Relaxed structures: I-42d AgAlSe2(101) on I4/mmm Ba2ZnN2(110)

1 cell of AgAlSe2(101) on 1 of Ba2ZnN2(110), with [010] along [1-10]; the film is strained by +4.1% and −1.9% in the plane and −0.6% along its normal. The learned potential PET-MAD placed the film on the substrate, for up to three pairs of terminations. DFT then relaxed up to 6 Å on each side of the interface, with the rest of the substrate held and the rest of the film rigid, and the same atoms of each slab alone.

The interface (8 Ag, 8 Al, 16 Ba, 16 N, 16 Se and 8 Zn atoms), relaxed in r2SCAN+rVV10:
72
Lattice="5.863 0 0 -2.9315 6.4571 0 0 0 56" pbc="T T F"
Ba 0 2.092 6.95
Ba 2.933 4.366 6.95
Zn -0.01 6.453 6.978
N 2.927 1.811 7.09
N -0.024 4.637 7.093
Zn 5.858 0 9.774
N -0.006 1.819 9.767
N 2.921 4.638 9.768
Ba 2.93 2.002 9.862
Ba -0.003 4.459 9.864
Zn 2.931 0 12.781
N 2.932 1.824 12.781
Ba 0 2.006 12.781
Ba 2.931 4.451 12.781
N 0 4.633 12.781
Zn 0 0 15.712
N 0 1.824 15.712
Ba 2.931 2.006 15.712
Ba 0 4.451 15.712
N 2.932 4.633 15.712
Zn 2.931 0 18.644
N 2.932 1.824 18.644
Ba 0 2.006 18.644
Ba 2.931 4.451 18.644
N 0 4.633 18.644
Zn 0 0 21.575
N 0 1.824 21.575
Ba 2.931 2.006 21.575
Ba 0 4.451 21.575
N 2.932 4.633 21.575
N 2.949 1.942 24.448
Ba -0.012 2.073 24.426
Ba 2.925 4.532 24.537
Zn 2.934 0.108 24.558
N 0.003 4.755 24.717
N 0.136 1.504 26.911
Ba 2.852 1.818 27.37
Ba -0.085 4.054 27.633
Zn -2.846 6.292 27.573
N 3.106 4.469 28.054
Se 1.004 6.401 29.682
Al 2.627 4.587 29.821
Se 1.304 2.599 30.425
Al 2.406 0.657 31.338
Se -1.926 5.213 31.745
Ag -0.363 3.18 32.412
Se 3.751 1.273 33.204
Ag 2.383 5.703 33.848
Se 0.993 3.61 34.662
Al 2.436 1.742 35.138
Se -1.718 6.221 35.779
Al -0.496 4.243 36.423
Se 3.925 2.374 36.899
Ag 5.333 0.273 37.718
Se 0.793 4.723 38.383
Ag 2.401 2.714 39.046
Se 0.993 0.615 39.867
Al -0.495 5.203 40.343
Se 4.145 3.225 40.984
Al -0.495 1.248 41.627
Se 0.994 5.836 42.103
Ag 2.401 3.735 42.922
Se 0.793 1.728 43.587
Ag -0.531 6.176 44.25
Se 3.915 4.12 45.068
Al -0.481 2.279 45.538
Se 4.166 0.281 46.148
Al 2.513 4.809 46.926
Se 1.132 2.8 47.25
Ag 2.091 0.279 47.69
Ag -0.699 3.933 48.473
Se 3.294 5.415 49.062

The strained slab of I-42d AgAlSe2(101) alone (8 Ag, 8 Al and 16 Se atoms), relaxed in r2SCAN+rVV10:
32
Lattice="5.863 0 0 -2.9315 6.4571 0 0 0 33.6" pbc="T T F"
Se 1.04 6.44 7.033
Se 1.183 2.558 7.842
Al 2.066 4.714 8.161
Al 2.476 0.713 8.694
Se -1.814 5.199 9.317
Ag -0.324 3.064 9.935
Se 3.727 1.253 10.691
Ag 2.402 5.705 11.318
Se 1.003 3.622 12.167
Al 2.446 1.753 12.643
Se -1.708 6.232 13.284
Al -0.485 4.255 13.928
Se 3.935 2.386 14.404
Ag 5.343 0.285 15.223
Se 0.803 4.735 15.888
Ag 2.411 2.726 16.551
Se 1.003 0.627 17.371
Al -0.485 5.215 17.848
Se 4.155 3.237 18.489
Al -0.485 1.26 19.132
Se 1.004 5.848 19.608
Ag 2.412 3.747 20.427
Se 0.803 1.74 21.092
Ag -0.521 6.188 21.755
Se 3.926 4.131 22.573
Al -0.471 2.291 23.042
Se 4.176 0.293 23.653
Al 2.523 4.821 24.431
Se 1.142 2.812 24.755
Ag 2.101 0.29 25.194
Ag -0.689 3.945 25.978
Se 3.304 5.427 26.567

The interface (8 Ag, 8 Al, 16 Ba, 16 N, 16 Se and 8 Zn atoms), relaxed in r2SCAN+rVV10:
72
Lattice="5.863 0 0 -2.9315 6.4571 0 0 0 56" pbc="T T F"
Ba 0 2.092 7.036
Ba 2.933 4.366 7.036
Zn -0.01 6.453 7.063
N 2.927 1.811 7.176
N -0.024 4.637 7.179
Zn 5.858 0 9.859
N -0.006 1.819 9.853
Ba 2.93 2.002 9.948
N 2.921 4.638 9.854
Ba -0.003 4.459 9.95
Zn 2.931 0 12.867
N 2.932 1.824 12.867
Ba 0 2.006 12.867
Ba 2.931 4.451 12.867
N 0 4.633 12.867
Zn 0 0 15.798
N 0 1.824 15.798
Ba 2.931 2.006 15.798
Ba 0 4.451 15.798
N 2.932 4.633 15.798
Zn 2.931 0 18.73
N 2.932 1.824 18.73
Ba 0 2.006 18.73
Ba 2.931 4.451 18.73
N 0 4.633 18.73
Zn 0 0 21.661
N 0 1.824 21.661
Ba 2.931 2.006 21.661
Ba 0 4.451 21.661
N 2.932 4.633 21.661
Zn 2.931 0.003 24.611
N 2.918 1.821 24.56
Ba -0.015 2.001 24.552
Ba 2.93 4.436 24.613
N 0.019 4.648 24.671
N 0.007 1.721 27.228
Zn 2.959 6.361 27.386
Ba 2.872 1.945 27.479
N 3.007 4.535 27.499
Ba -0.001 4.341 27.591
Ag -0.152 1.551 29.506
Ag 3.077 4.769 29.729
Se 3.608 0.01 29.928
Se 1.143 2.708 31.337
Al 2.406 0.678 31.807
Se -1.89 5.132 32.181
Al -0.584 3.229 32.95
Se 3.883 1.364 33.556
Ag 2.391 5.695 34.2
Se 0.641 3.844 34.918
Ag 2.249 1.835 35.581
Se -2.09 6.192 36.401
Al -0.647 4.324 36.877
Se 3.994 2.346 37.519
Al 5.216 0.368 38.162
Se 0.842 4.956 38.638
Ag 2.25 2.855 39.457
Se 0.641 0.848 40.122
Ag -0.683 5.297 40.785
Se 3.773 3.197 41.606
Al 5.216 1.329 42.082
Se 1.062 5.808 42.723
Al 2.284 3.83 43.367
Se 0.842 1.961 43.843
Ag -0.689 6.33 44.688
Se 3.564 4.332 45.32
Ag -0.484 2.519 46.075
Se 3.887 0.385 46.692
Al 2.314 4.871 47.317
Al 1.904 0.871 47.849
Se 1.019 3.025 48.17
Se -2.051 5.599 48.977

The strained slab of I-42d AgAlSe2(101) alone (8 Ag, 8 Al and 16 Se atoms), relaxed in r2SCAN+rVV10:
32
Lattice="5.863 0 0 -2.9315 6.4571 0 0 0 33.6" pbc="T T F"
Se 3.172 0.131 7.031
Ag 5.047 1.598 7.629
Ag 1.965 5.243 8.387
Se 1.011 2.736 8.85
Al 2.395 0.727 9.172
Se -1.822 5.248 9.93
Al -0.61 3.253 10.56
Se 3.793 1.409 11.037
Ag 2.295 5.794 11.835
Se 0.658 3.83 12.509
Ag 2.266 1.821 13.172
Se -2.073 6.178 13.993
Al -0.63 4.31 14.469
Se 4.01 2.332 15.11
Al 5.233 0.355 15.754
Se 0.859 4.942 16.23
Ag 2.266 2.841 17.048
Se 0.658 0.834 17.714
Ag -0.666 5.283 18.377
Se 3.79 3.183 19.197
Al 5.233 1.315 19.673
Se 1.079 5.794 20.315
Al 2.301 3.817 20.958
Se 0.859 1.947 21.434
Ag -0.672 6.316 22.279
Se 3.58 4.318 22.912
Ag -0.468 2.505 23.666
Se 3.903 0.371 24.283
Al 2.331 4.857 24.908
Al 1.921 0.857 25.441
Se 1.036 3.011 25.761
Se -2.035 5.585 26.569
